Relaxed structures: Fm-3m Co2MnSi(111) on Fm-3m CaF2(111)

1 cell of Co2MnSi(111) on 1 of CaF2(111), with [1-10] along [10-1]; the film is strained by −2.6% and −2.6% in the plane and +2.9% along its normal. The learned potential PET-MAD placed the film on the substrate, for up to three pairs of terminations. DFT then relaxed up to 6 Å on each side of the interface, with the rest of the substrate held and the rest of the film rigid, and the same atoms of each slab alone.

The strained slab of Fm-3m Co2MnSi(111) alone (8 Co, 4 Mn and 4 Si atoms), relaxed in r2SCAN+rVV10:
16
Lattice="3.8374 0 0 -1.9187 3.3233 0 0 0 25.6" pbc="T T F"
Mn 1.928 1.129 6.52
Co 0.008 0.022 7.549
Si 0.008 2.237 8.339
Co 1.926 1.13 9.098
Mn 0.007 0.023 9.957
Co 0.007 2.238 10.787
Si 1.927 1.13 11.581
Co 0.008 0.022 12.386
Mn 0.008 2.237 13.214
Co 1.927 1.13 14.041
Si 0.008 0.022 14.869
Co 0.008 2.237 15.697
Mn 1.927 1.13 16.524
Co 0.008 0.022 17.352
Si 0.008 2.237 18.179
Co 1.927 1.13 19.007

The interface (6 Ca, 8 Co, 12 F, 4 Mn and 4 Si atoms), relaxed in r2SCAN+rVV10:
34
Lattice="3.8374 0 0 -1.9187 3.3233 0 0 0 44.8" pbc="T T F"
F 0.004 0.002 6.619
Ca 1.921 1.106 7.428
F 0.004 2.216 8.218
F 1.919 1.107 9.761
Ca -0.004 2.215 10.544
F 1.919 3.322 11.333
F 0 2.216 12.904
Ca 0 0 13.687
F 1.919 1.108 14.471
F 0 0 16.037
Ca 1.919 1.108 16.821
F 0 2.216 17.604
F 1.92 1.106 19.171
Ca 0.001 2.213 19.951
F -1.917 3.321 20.735
F 0.002 2.212 22.29
Ca -1.916 3.319 23.078
F 1.921 1.104 23.766
Co 1.923 1.103 25.761
Mn -1.913 3.318 26.668
Co 0.006 2.21 27.483
Si 1.925 1.102 28.229
Co -1.912 3.317 29.106
Mn 0.007 2.209 29.904
Co 1.925 1.102 30.736
Si -1.912 3.317 31.525
Co 0.007 2.209 32.352
Mn 1.926 1.101 33.18
Co -1.912 3.317 34.007
Si 0.007 2.209 34.835
Co 1.926 1.101 35.663
Mn -1.912 3.317 36.49
Co 0.007 2.209 37.318
Si 1.926 1.101 38.145

The strained slab of Fm-3m Co2MnSi(111) alone (8 Co, 4 Mn and 4 Si atoms), relaxed in r2SCAN+rVV10:
16
Lattice="3.8374 0 0 -1.9187 3.3233 0 0 0 25.6" pbc="T T F"
Co 1.931 1.098 6.721
Mn -1.908 3.314 7.542
Co 0.012 2.206 8.341
Si 1.93 1.098 9.118
Co -1.907 3.314 9.967
Mn 0.011 2.206 10.769
Co 1.93 1.098 11.597
Si -1.907 3.314 12.386
Co 0.011 2.206 13.214
Mn 1.93 1.098 14.041
Co -1.907 3.314 14.869
Si 0.011 2.206 15.697
Co 1.93 1.098 16.524
Mn -1.907 3.314 17.352
Co 0.011 2.206 18.179
Si 1.93 1.098 19.007

The interface (6 Ca, 8 Co, 12 F, 4 Mn and 4 Si atoms), relaxed in r2SCAN+rVV10:
34
Lattice="3.8374 0 0 -1.9187 3.3233 0 0 0 44.8" pbc="T T F"
F 0.004 0.002 6.604
Ca 1.921 1.106 7.413
F 0.004 2.216 8.203
F 1.919 1.107 9.745
Ca -0.004 2.215 10.53
F 1.919 3.322 11.318
F 0 2.216 12.889
Ca 0 0 13.672
F 1.919 1.108 14.456
F 0 0 16.022
Ca 1.919 1.108 16.806
F 0 2.216 17.589
F 1.919 1.108 19.152
Ca 0 2.216 19.932
F 0 0 20.715
F 0 2.216 22.266
Ca 0.001 0 23.055
F 1.919 1.108 23.697
Si 1.922 1.106 25.711
Co 0.001 0 26.366
Mn 0.004 2.214 26.985
Co 1.924 1.105 28.019
Si -1.914 3.321 28.778
Co 0.004 2.214 29.551
Mn 1.923 1.106 30.416
Co -1.913 3.321 31.209
Si 0.006 2.213 32.036
Co 1.924 1.105 32.864
Mn -1.913 3.321 33.692
Co 0.006 2.213 34.519
Si 1.924 1.105 35.347
Co -1.913 3.321 36.175
Mn 0.006 2.213 37.002
Co 1.924 1.105 37.83

The strained slab of Fm-3m Co2MnSi(111) alone (8 Co, 4 Mn and 4 Si atoms), relaxed in r2SCAN+rVV10:
16
Lattice="3.8374 0 0 -1.9187 3.3233 0 0 0 25.6" pbc="T T F"
Si 1.943 1.121 6.881
Co 0.023 0.014 7.565
Mn 0.024 2.229 8.186
Co 1.944 1.12 9.188
Si 0.024 0.013 9.95
Co 0.023 2.229 10.731
Mn 1.942 1.121 11.594
Co 0.024 0.013 12.386
Si 0.024 2.229 13.214
Co 1.942 1.121 14.041
Mn 0.024 0.013 14.869
Co 0.024 2.229 15.697
Si 1.942 1.121 16.524
Co 0.024 0.013 17.352
Mn 0.024 2.229 18.179
Co 1.942 1.121 19.007
